Relaxed crystal structures

V6CrGa (Pm-3), relaxed in r2SCAN:
{"group": "Pm-3", "cell": {"a": 4.73}, "sites": [["V", "6f", 0.2429, 0, 0.5], ["Cr", "1a", 0, 0, 0], ["Ga", "1b", 0.5, 0.5, 0.5]]}
